Relaxed structures from a DFT study of these cases:
- an As dangling bond (backed by two Ga and one In) with added H near the interface of Al2O3 on In0.5Ga0.5As(110)
- an As dangling bond (backed by two Ga and one In) near the interface of Al2O3 on In0.5Ga0.5As(110)

They can include metastable forms and reference structures, such as a clean host or a free molecule. Learned potentials proposed many of the starting structures, and made any amorphous part.

A periodic cell (Al60As54Ga30H4In24O90, charge +1, net moment 1 μB), relaxed in r2SCAN:
262
Lattice="11.849 0 0 0 12.4576 0 0.4713 -0.3127 30.4117" pbc="T T T"
As 1.607 4.102 0.15
As 1.587 8.21 0.193
As 7.34 8.272 0.165
As 1.586 12.398 0.329
As 7.812 4.165 0.441
Ga 3.049 6.165 0.487
Ga 9.06 1.922 0.644
Ga 8.886 6.479 0.663
Ga 8.913 10.053 0.711
As 7.706 12.297 0.792
Ga 2.7 2.06 0.871
Ga 2.687 10.269 0.851
H 8.503 12.308 2.08
In 0.174 4.102 2.359
In 0.236 8.197 2.442
In 6.024 8.18 2.446
In 6.08 4.135 2.481
In 0.119 12.327 2.51
As 4.412 2.087 2.62
As 4.395 6.132 2.579
As 10.402 6.181 2.576
As 4.368 10.221 2.633
As 10.444 2.003 2.658
As 10.399 10.213 2.651
In 5.802 12.368 2.675
As 7.611 4.049 4.624
As 1.642 4.066 4.582
Ga 8.981 6.132 4.639
As 1.698 8.168 4.627
As 7.577 8.184 4.588
As 1.681 12.345 4.641
Ga 3.013 2.002 4.689
Ga 8.948 1.961 4.669
Ga 3.079 6.1 4.653
Ga 3.024 10.256 4.714
Ga 8.937 10.256 4.654
As 7.549 12.344 4.667
In 6.006 4.015 6.708
In 11.897 4.017 6.667
As 4.399 6.079 6.734
As 10.304 6.094 6.734
In 5.992 8.158 6.684
In 11.901 8.168 6.661
As 10.306 10.252 6.71
In 11.911 12.328 6.701
As 10.302 1.935 6.759
As 4.379 1.956 6.761
As 4.403 10.243 6.763
In 5.979 12.338 6.763
Ga 2.984 1.936 8.813
As 1.61 3.998 8.789
As 7.589 3.989 8.817
Ga 2.993 6.066 8.762
Ga 8.941 6.078 8.811
As 1.634 8.148 8.758
As 7.579 8.15 8.784
Ga 3.001 10.223 8.8
Ga 8.935 10.234 8.764
As 1.638 12.305 8.805
As 7.572 12.308 8.843
Ga 8.946 1.914 8.851
As 4.38 6.035 10.808
In 11.872 8.138 10.82
As 10.277 10.221 10.829
As 4.339 1.898 10.904
In 5.963 3.949 10.87
In 11.886 3.963 10.897
As 10.287 6.044 10.906
In 5.965 8.117 10.85
As 4.374 10.193 10.865
In 5.94 12.294 10.894
In 11.895 12.287 10.887
As 10.272 1.894 10.98
Ga 2.992 6.053 12.823
Ga 8.845 10.225 12.834
As 1.621 8.102 12.89
Ga 3.04 10.156 12.935
Ga 2.995 1.864 12.99
As 1.66 3.953 12.972
As 7.55 3.951 13.014
Ga 8.896 6.042 12.963
As 7.54 8.111 12.953
As 1.661 12.228 12.971
As 7.467 12.277 13.028
Ga 8.892 1.841 13.076
In 5.659 3.997 14.781
As 10.24 10.135 14.806
As 4.274 6.159 14.934
In 11.744 8.033 14.861
As 10.232 5.895 15.033
As 4.376 10.134 15.034
In 11.825 12.196 14.97
As 10.35 1.859 15.149
In 11.968 3.933 15.092
In 6.027 8.099 15.094
As 4.341 1.834 15.16
In 6.004 12.209 15.25
Ga 2.542 6.355 16.681
Ga 2.68 9.943 16.807
H 6.892 3.168 16.938
Ga 8.951 10.024 16.876
As 1.639 12.249 17.001
Ga 2.775 2.013 17.075
As 1.021 8.178 17.123
As 7.871 12.225 17.111
Ga 8.952 5.769 17.162
As 7.577 7.885 17.23
As 1.504 4.208 17.304
Ga 9.722 1.881 17.572
As 7.947 3.607 17.949
O 3.571 6.701 18.244
H 3.474 9.534 18.197
O 10.378 10.073 18.25
O 11.064 2.917 18.538
O 3.419 1.53 18.908
O 10.025 5.573 18.913
O 10.45 0.62 19.009
O 5.005 4.157 19.031
Al 11.46 4.557 19.215
Al 11.027 11.453 19.151
Al 2.162 0.201 19.339
Al 3.88 5.415 19.397
Al 3.901 8.039 19.376
O 5.293 9.163 19.539
Al 7.101 8.526 19.631
O 8.106 9.973 19.632
Al 9.815 9.2 19.714
O 0.809 11.264 19.781
O 8.851 7.764 19.873
Al 11.253 1.921 20.042
Al 4.087 2.8 19.987
O 6.329 11.7 19.98
Al 6.408 4.074 20.149
O 2.839 4.201 20.213
O 3.268 11.323 20.186
O 1.161 1.414 20.311
Al 9.046 6.134 20.293
O 2.321 8.424 20.288
Al 4.951 10.708 20.339
O 5.923 2.37 20.37
O 0.721 5.743 20.39
O 4.6 6.698 20.4
O 7.391 5.533 20.53
Al 1.938 10.158 20.519
O 11.357 8.637 20.64
O 10.122 10.843 20.729
Al 6.357 0.773 20.758
O 10.983 3.671 20.815
Al 8.163 11.276 20.755
Al 0.84 7.462 20.867
O 8.095 0.613 21.086
O 6.769 8.031 21.379
Al 1.72 4.68 21.494
Al 5.974 6.39 21.517
O 10.713 1.23 21.69
O 3.596 2.219 21.664
Al 1.921 1.853 21.832
O 5.459 4.577 21.753
O 9.874 6.014 21.9
Al 11.248 10.037 21.949
O 5.286 0.46 22.062
O 1.26 10.032 22.146
O 5.046 10.262 22.089
Al 9.054 1.475 22.238
Al 10.231 4.282 22.292
O 7.808 10.564 22.374
O 1.196 3.276 22.535
Al 6.516 9.315 22.54
O 8.786 3.203 22.626
O 2.687 5.517 22.687
O 0.629 7.132 22.683
O 1.468 0.561 22.977
Al 4.873 2.03 22.979
Al 10.696 7.226 23.016
Al 11.52 0.484 23.074
O 5.252 6.648 23.111
O 10.478 8.953 23.145
Al 4.404 5.073 23.242
Al 4.803 11.663 23.24
O 11.087 11.304 23.286
O 8.987 0.496 23.711
Al 2.022 9.717 23.71
O 11.178 4.458 23.75
O 2.952 8.239 23.806
O 6.496 2.011 23.881
Al 2.034 6.677 23.91
Al 8.002 11.446 23.949
O 4.337 3.485 24.011
O 4.137 0.792 24.143
Al 7.629 3.353 24.119
O 3.266 10.944 24.134
O 6.194 8.786 24.163
O 6.301 11.737 24.187
Al 0.514 3.066 24.321
O 11.226 1.628 24.373
Al 4.591 7.689 24.369
Al 2.401 0.637 24.5
O 6.956 4.81 24.649
O 10.198 6.804 24.643
Al 10.762 10.09 24.58
O 3.66 6.087 24.887
O 0.744 9.733 24.898
O 8.906 10.319 24.94
O 2.119 2.312 24.957
Al 9.546 1.337 25.238
Al 6.036 0.711 25.281
Al 11.293 5.41 25.286
O 8.858 2.976 25.355
O 0.971 6.461 25.39
Al 3.751 2.882 25.563
O 12.141 3.905 25.881
Al 6.603 8.571 25.885
O 2.108 -0.138 26.043
O 7.763 0.517 25.957
Al 3.375 11.082 25.969
O 7.577 7.076 26.063
O 4.869 8.236 26.097
Al 9.326 7.101 26.17
O 5.045 1.865 26.332
Al 6.897 5.378 26.281
O 4.977 11.549 26.307
O 10.816 10.373 26.352
Al 3.833 5.684 26.622
O 3.04 4.062 26.734
O 10.248 5.713 26.773
O 2.564 9.769 26.816
Al 0.693 10.002 26.759
Al 9.03 10.16 26.777
O 10.133 1.477 26.887
O 7.18 9.886 26.909
O 5.421 5.508 27.077
Al 1.235 6.883 27.145
Al 9.029 3.116 27.159
Al 1.376 3.731 27.277
O 9.493 8.437 27.302
O 2.952 7.029 27.428
O 7.778 4.378 27.481
Al 3.793 8.624 27.489
O 12.191 8.337 27.584
Al 7.963 0.4 27.726
Al 5.804 10.797 27.688
Al 1.798 0.375 27.813
O 0.984 2.026 27.819
O 0.792 5.34 27.962
O 0.53 11.516 27.953
O 9.122 11.525 27.975
Al 4.988 1.272 28.086
O 6.323 -0.058 28.298
O 3.423 0.605 28.285
Al 11.126 1.914 28.258
O 8.074 2.053 28.263
O 10.443 3.566 28.328
Al 10.904 5.268 28.364
O 4.785 9.637 28.463
Al 10.711 8.306 28.636
Al 6.977 3.384 28.837
Al 10.763 11.533 28.8
O 5.454 2.644 29.009
O 10.537 6.657 29.369
O 10.719 0.764 29.517
O 10.607 9.863 29.508
H 4.59 5.859 29.753

A periodic cell (Al60As54Ga30H4In24O90, charge +2), relaxed in r2SCAN:
262
Lattice="11.849 0 0 0 12.4576 0 0.4713 -0.3127 30.4117" pbc="T T T"
As 1.6 4.104 0.155
As 1.594 8.207 0.205
As 7.334 8.275 0.16
As 1.58 12.395 0.335
As 7.809 4.167 0.435
Ga 3.051 6.15 0.49
Ga 9.061 1.921 0.631
Ga 8.883 6.48 0.65
Ga 8.909 10.054 0.703
Ga 2.686 10.271 0.85
As 7.706 12.299 0.794
Ga 2.695 2.058 0.863
H 8.505 12.313 2.081
In 0.168 4.107 2.36
In 0.231 8.2 2.441
In 6.026 8.182 2.439
In 6.082 4.137 2.47
In 0.115 12.327 2.511
As 4.409 2.093 2.616
As 4.391 6.138 2.583
As 10.394 6.188 2.572
As 4.368 10.226 2.636
As 10.44 2.008 2.655
As 10.391 10.218 2.652
In 5.802 12.374 2.668
As 1.639 4.073 4.581
As 7.607 4.056 4.619
Ga 8.98 6.135 4.633
As 1.693 8.176 4.628
As 7.573 8.19 4.587
As 1.678 12.353 4.642
Ga 3.012 2.006 4.682
Ga 8.947 1.964 4.663
Ga 3.075 6.103 4.655
Ga 3.022 10.259 4.712
Ga 8.935 10.259 4.655
As 7.546 12.35 4.668
In 6.006 4.022 6.704
In 11.897 4.025 6.666
As 4.396 6.089 6.736
As 10.301 6.105 6.731
In 5.995 8.162 6.683
In 11.901 8.175 6.663
As 10.302 10.262 6.715
In 11.911 12.333 6.701
As 10.299 1.946 6.755
As 4.377 1.966 6.757
As 4.401 10.251 6.763
In 5.974 12.345 6.761
Ga 2.985 1.939 8.81
Ga 8.946 1.918 8.848
As 1.612 4.003 8.784
As 7.584 3.997 8.815
Ga 2.997 6.066 8.767
Ga 8.945 6.079 8.81
As 1.635 8.152 8.758
As 7.578 8.154 8.784
Ga 3.002 10.222 8.801
Ga 8.933 10.236 8.77
As 1.64 12.31 8.801
As 7.572 12.313 8.839
As 4.375 6.047 10.819
In 11.878 8.138 10.823
As 10.283 10.224 10.83
As 4.339 1.91 10.9
In 5.966 3.957 10.875
In 11.894 3.967 10.895
As 10.292 6.048 10.903
In 5.969 8.121 10.852
As 4.375 10.199 10.862
In 5.934 12.302 10.89
In 11.902 12.288 10.887
As 10.282 1.899 10.967
Ga 2.989 6.049 12.84
Ga 8.85 10.213 12.838
As 1.616 8.113 12.897
Ga 3.049 10.155 12.939
Ga 3.007 1.863 12.994
As 1.661 3.948 12.971
As 7.558 3.951 13.012
Ga 8.905 6.038 12.962
As 7.544 8.106 12.951
As 1.671 12.231 12.965
As 7.484 12.276 13.006
Ga 8.904 1.842 13.065
In 5.672 3.999 14.787
As 10.233 10.163 14.817
As 4.28 6.159 14.939
In 11.738 8.044 14.878
As 10.234 5.905 15.034
As 4.393 10.139 15.027
In 11.846 12.2 14.975
As 10.355 1.85 15.134
In 11.966 3.939 15.098
In 6.034 8.098 15.094
As 4.356 1.836 15.156
In 6.024 12.213 15.246
Ga 2.548 6.348 16.688
Ga 2.699 9.948 16.807
H 6.896 3.165 16.923
Ga 8.943 10.008 16.907
As 1.659 12.249 16.992
Ga 2.787 2.012 17.076
As 1.037 8.186 17.122
As 7.908 12.221 17.072
Ga 8.96 5.759 17.167
As 7.575 7.874 17.231
As 1.506 4.203 17.302
Ga 9.723 1.867 17.577
As 7.948 3.597 17.942
O 3.572 6.699 18.25
H 3.492 9.545 18.189
O 10.379 10.065 18.254
O 11.064 2.911 18.536
O 3.42 1.529 18.903
O 10.026 5.57 18.91
O 10.451 0.613 19.005
O 5.01 4.156 19.033
Al 11.457 4.552 19.222
Al 11.025 11.446 19.16
Al 2.163 0.197 19.34
Al 3.885 5.413 19.403
Al 3.905 8.035 19.386
O 5.296 9.16 19.537
Al 7.102 8.525 19.638
O 8.11 9.972 19.634
Al 9.819 9.193 19.723
O 0.814 11.261 19.771
O 8.85 7.759 19.866
Al 11.252 1.916 20.045
Al 4.088 2.797 19.987
O 6.331 11.704 19.965
Al 6.403 4.072 20.164
O 2.84 4.199 20.21
O 3.27 11.321 20.182
O 1.161 1.411 20.308
Al 9.046 6.131 20.294
O 2.322 8.423 20.285
Al 4.955 10.71 20.336
O 5.925 2.367 20.37
O 0.72 5.737 20.388
O 4.605 6.696 20.404
O 7.391 5.529 20.526
Al 1.939 10.157 20.52
O 11.357 8.632 20.642
O 10.126 10.839 20.731
Al 6.358 0.77 20.758
O 10.975 3.666 20.813
Al 8.167 11.273 20.76
Al 0.84 7.457 20.87
O 8.097 0.61 21.083
O 6.774 8.029 21.382
Al 1.724 4.677 21.495
Al 5.977 6.389 21.524
O 10.711 1.225 21.689
O 3.595 2.214 21.661
Al 1.919 1.85 21.831
O 5.462 4.577 21.757
O 9.873 6.012 21.897
Al 11.249 10.033 21.957
O 5.285 0.454 22.058
O 1.259 10.031 22.145
O 5.048 10.26 22.084
Al 9.052 1.473 22.24
Al 10.227 4.279 22.293
O 7.808 10.564 22.376
O 1.194 3.273 22.531
Al 6.516 9.314 22.543
O 8.781 3.202 22.626
O 2.69 5.515 22.687
O 0.628 7.128 22.682
O 1.465 0.559 22.976
Al 4.871 2.026 22.979
Al 10.695 7.222 23.017
Al 11.518 0.481 23.076
O 5.253 6.648 23.114
O 10.478 8.95 23.148
Al 4.407 5.073 23.249
Al 4.801 11.659 23.239
O 11.086 11.301 23.29
O 8.985 0.494 23.712
O 11.177 4.458 23.747
Al 2.019 9.714 23.712
O 2.95 8.236 23.807
O 6.493 2.007 23.881
Al 2.034 6.673 23.91
O 4.333 3.48 24.009
Al 7.999 11.445 23.954
O 4.135 0.788 24.141
Al 7.623 3.351 24.121
O 3.266 10.939 24.132
O 6.19 8.787 24.166
O 6.297 11.733 24.188
Al 0.511 3.065 24.318
O 11.223 1.628 24.372
Al 4.589 7.689 24.37
Al 2.399 0.638 24.497
O 10.194 6.8 24.642
Al 10.76 10.088 24.585
O 6.942 4.805 24.651
O 3.661 6.085 24.888
O 0.741 9.731 24.901
O 8.905 10.317 24.944
O 2.116 2.312 24.957
Al 9.544 1.337 25.238
Al 6.031 0.707 25.282
Al 11.289 5.409 25.284
O 8.854 2.975 25.355
O 0.969 6.459 25.389
Al 3.749 2.882 25.562
O 12.135 3.904 25.879
Al 6.6 8.571 25.887
O 2.109 -0.139 26.04
O 7.758 0.514 25.957
Al 3.373 11.078 25.965
O 7.572 7.074 26.062
O 4.866 8.236 26.099
Al 9.321 7.099 26.168
O 5.038 1.861 26.334
Al 6.89 5.378 26.282
O 4.972 11.549 26.312
O 10.814 10.372 26.36
Al 3.832 5.684 26.625
O 3.038 4.063 26.734
O 10.246 5.714 26.774
O 2.562 9.768 26.817
Al 0.693 10 26.761
Al 9.025 10.159 26.779
O 10.13 1.477 26.887
O 7.176 9.885 26.913
O 5.418 5.508 27.087
Al 1.233 6.881 27.143
Al 9.025 3.114 27.159
Al 1.373 3.732 27.267
O 9.488 8.434 27.303
O 2.949 7.028 27.432
O 7.773 4.376 27.481
Al 3.791 8.623 27.489
O 12.191 8.335 27.591
Al 7.956 0.398 27.726
Al 5.799 10.795 27.692
Al 1.795 0.38 27.8
O 0.982 2.03 27.819
O 0.791 5.337 27.963
O 0.531 11.521 27.955
O 9.117 11.525 27.978
Al 4.981 1.269 28.088
O 6.317 -0.06 28.303
O 3.413 0.609 28.297
Al 11.124 1.916 28.255
O 8.069 2.051 28.264
O 10.438 3.566 28.332
Al 10.903 5.266 28.362
O 4.779 9.635 28.47
Al 10.707 8.305 28.632
Al 6.969 3.381 28.83
Al 10.76 11.534 28.794
O 5.447 2.64 29.015
O 10.534 6.655 29.372
O 10.716 0.766 29.519
O 10.604 9.863 29.509
H 4.59 5.86 29.757

A periodic cell (Al60As54Ga30H4In24O90, charge +2), relaxed in r2SCAN:
262
Lattice="11.849 0 0 0 12.4576 0 0.4713 -0.3127 30.4117" pbc="T T T"
As 1.601 4.095 0.14
As 1.578 8.198 0.184
As 7.33 8.268 0.158
As 1.579 12.392 0.322
As 7.814 4.167 0.436
Ga 3.042 6.155 0.482
Ga 9.056 1.925 0.636
Ga 8.878 6.482 0.666
Ga 8.897 10.055 0.708
Ga 2.68 10.259 0.834
As 7.7 12.299 0.779
Ga 2.693 2.052 0.864
H 8.493 12.311 2.07
In 0.165 4.088 2.346
In 0.228 8.182 2.433
In 6.013 8.162 2.437
In 6.072 4.118 2.467
In 0.105 12.308 2.498
As 10.438 1.989 2.647
As 4.407 2.068 2.609
As 4.387 6.112 2.574
As 10.396 6.166 2.572
As 4.357 10.201 2.619
As 10.389 10.194 2.644
In 5.792 12.346 2.656
Ga 8.937 1.93 4.648
As 1.637 4.036 4.569
As 7.603 4.017 4.61
Ga 3.07 6.069 4.647
Ga 8.97 6.102 4.628
As 1.692 8.137 4.616
As 7.567 8.153 4.58
Ga 8.926 10.225 4.643
As 1.673 12.313 4.625
As 7.54 12.312 4.647
Ga 3.004 1.971 4.672
Ga 3.015 10.225 4.699
In 11.887 3.977 6.644
In 11.892 8.124 6.644
As 4.373 1.911 6.743
As 10.296 1.892 6.732
In 5.995 3.973 6.689
As 4.391 6.036 6.734
As 10.296 6.052 6.724
In 5.983 8.114 6.673
As 4.394 10.199 6.75
As 10.299 10.206 6.7
In 5.971 12.292 6.737
In 11.901 12.282 6.68
As 1.627 8.09 8.745
Ga 8.927 10.176 8.747
Ga 2.972 1.88 8.784
Ga 8.936 1.86 8.808
As 1.606 3.946 8.77
As 7.582 3.937 8.8
Ga 2.987 6.013 8.759
Ga 8.933 6.026 8.794
As 7.569 8.094 8.778
Ga 2.99 10.164 8.78
As 1.629 12.247 8.787
As 7.567 12.251 8.813
In 5.954 3.896 10.846
As 4.367 5.977 10.827
In 5.965 8.052 10.847
In 11.874 8.072 10.806
As 4.365 10.121 10.847
As 10.267 10.141 10.82
In 5.922 12.221 10.843
As 4.341 1.839 10.87
As 10.268 1.831 10.927
In 11.873 3.904 10.86
As 10.279 5.985 10.899
In 11.88 12.214 10.86
Ga 2.972 5.986 12.837
Ga 8.839 10.136 12.822
Ga 2.995 1.785 12.935
As 1.657 3.876 12.948
Ga 8.882 5.976 12.944
As 1.616 8.043 12.895
Ga 3.058 10.084 12.925
As 1.673 12.154 12.938
Ga 8.881 1.743 12.991
As 7.55 3.877 12.992
As 7.505 8.025 12.984
As 7.465 12.183 12.957
In 5.679 3.938 14.772
In 11.723 7.991 14.842
As 10.236 10.099 14.805
In 11.855 12.137 14.932
In 11.863 3.824 14.976
As 10.224 5.852 15.032
As 4.188 6.031 15.012
As 4.386 10.077 15.033
As 4.418 1.729 15.064
As 10.31 1.756 15.057
In 5.985 8.005 15.145
In 6.115 12.133 15.211
Ga 2.434 6.301 16.768
Ga 2.682 9.829 16.795
Ga 8.956 10.132 16.869
Ga 2.963 1.7 17.009
H 6.91 3.256 17.034
As 1.649 12.105 17.026
Ga 9.204 1.433 17.239
As 1.534 3.786 17.165
Ga 8.949 5.779 17.155
As 0.928 8.12 17.158
As 7.599 7.903 17.252
As 7.579 12.096 17.383
As 8.058 3.572 17.992
H 3.49 9.424 18.174
O 3.511 6.668 18.271
O 10.387 10.247 18.256
O 0.292 3.508 18.587
O 10.616 0.897 18.873
O 3.499 1.478 18.911
O 10.037 5.673 18.945
O 5.065 4.168 19.047
Al 11.021 11.639 19.171
Al 2.202 0.192 19.358
Al 3.948 5.427 19.414
Al 3.896 8.057 19.362
Al 11.458 4.845 19.485
Al 7.117 8.574 19.647
O 5.294 9.178 19.552
O 8.121 10.019 19.646
Al 9.837 9.309 19.695
O 0.793 11.352 19.832
O 8.894 7.851 19.895
Al 11.411 2.051 20.005
Al 4.12 2.803 19.97
O 6.323 11.671 20.124
Al 6.437 4.09 20.21
O 2.857 4.231 20.161
O 3.266 11.312 20.191
O 1.246 1.451 20.309
Al 9.021 6.223 20.31
O 2.33 8.465 20.298
O 5.937 2.389 20.409
O 4.627 6.733 20.389
Al 4.937 10.688 20.399
O 7.394 5.583 20.53
O 0.766 5.82 20.463
Al 1.907 10.195 20.531
O 11.383 8.727 20.631
O 10.815 3.682 20.709
O 10.125 10.96 20.725
Al 6.347 0.786 20.804
Al 8.125 11.306 20.782
Al 0.865 7.566 20.938
O 8.1 0.65 21.076
O 6.791 8.075 21.396
Al 1.826 4.708 21.507
Al 5.982 6.443 21.53
O 10.768 1.293 21.642
O 3.611 2.304 21.672
Al 1.954 1.889 21.85
O 5.487 4.628 21.777
O 9.905 6.045 21.884
Al 11.238 10.107 21.953
O 5.229 0.489 22.076
O 5.023 10.258 22.145
Al 9.092 1.508 22.197
O 1.257 10.051 22.162
Al 10.191 4.303 22.295
O 7.817 10.597 22.405
O 1.165 3.324 22.464
O 8.769 3.228 22.615
Al 6.53 9.349 22.577
O 2.731 5.56 22.706
O 0.639 7.186 22.716
O 1.48 0.596 22.971
Al 4.868 2.062 23.001
Al 10.7 7.273 23.032
Al 11.532 0.527 23.05
O 5.259 6.708 23.117
O 10.474 9 23.136
Al 4.457 5.119 23.298
O 11.098 11.352 23.294
Al 4.786 11.687 23.264
O 9.002 0.542 23.682
O 11.174 4.484 23.73
Al 2.018 9.749 23.732
O 2.96 8.277 23.832
O 6.487 2.03 23.882
Al 2.056 6.71 23.939
O 4.338 3.517 24.026
Al 8.002 11.504 23.975
Al 7.612 3.371 24.12
O 4.131 0.833 24.173
O 6.208 8.814 24.196
O 3.241 10.998 24.155
O 6.292 11.769 24.185
O 11.227 1.672 24.345
Al 0.509 3.1 24.315
Al 4.604 7.738 24.39
Al 2.394 0.656 24.511
O 6.918 4.827 24.64
O 10.193 6.829 24.642
Al 10.76 10.132 24.589
O 2.112 2.35 24.919
O 3.683 6.119 24.901
O 0.735 9.761 24.908
O 8.912 10.366 24.949
Al 9.55 1.373 25.218
Al 6.017 0.727 25.295
O 8.855 3.01 25.341
Al 11.294 5.437 25.284
O 0.976 6.482 25.396
Al 3.745 2.902 25.57
O 7.768 0.528 25.931
O 12.139 3.933 25.873
Al 6.607 8.591 25.917
Al 3.366 11.125 25.999
O 2.102 -0.093 26.064
O 7.575 7.089 26.065
O 4.872 8.265 26.121
Al 9.323 7.122 26.177
O 5.045 1.896 26.344
Al 6.889 5.397 26.28
O 4.98 11.578 26.306
O 10.814 10.396 26.362
Al 3.833 5.705 26.642
O 3.03 4.085 26.733
O 10.25 5.734 26.768
O 2.559 9.798 26.824
Al 0.687 10.025 26.773
Al 9.032 10.186 26.784
O 10.135 1.507 26.866
O 7.183 9.913 26.925
Al 9.031 3.144 27.148
O 5.421 5.523 27.089
Al 1.232 6.906 27.16
Al 1.367 3.755 27.283
O 9.488 8.459 27.302
O 2.95 7.055 27.433
O 7.782 4.404 27.471
Al 3.786 8.654 27.505
O 12.185 8.359 27.588
Al 7.966 0.424 27.709
Al 5.804 10.828 27.696
Al 1.794 0.397 27.846
O 0.98 2.048 27.815
O 0.786 5.361 27.964
O 0.525 11.536 27.961
O 9.123 11.554 27.974
Al 4.99 1.304 28.098
Al 11.12 1.933 28.248
O 8.069 2.078 28.238
O 6.327 -0.026 28.29
O 3.429 0.624 28.291
O 10.442 3.586 28.318
Al 10.898 5.288 28.366
O 4.777 9.676 28.473
Al 10.705 8.324 28.64
Al 6.98 3.409 28.832
Al 10.758 11.551 28.807
O 5.456 2.675 29.017
O 10.53 6.675 29.367
O 10.713 0.786 29.509
O 10.597 9.881 29.509
H 4.584 5.854 29.748
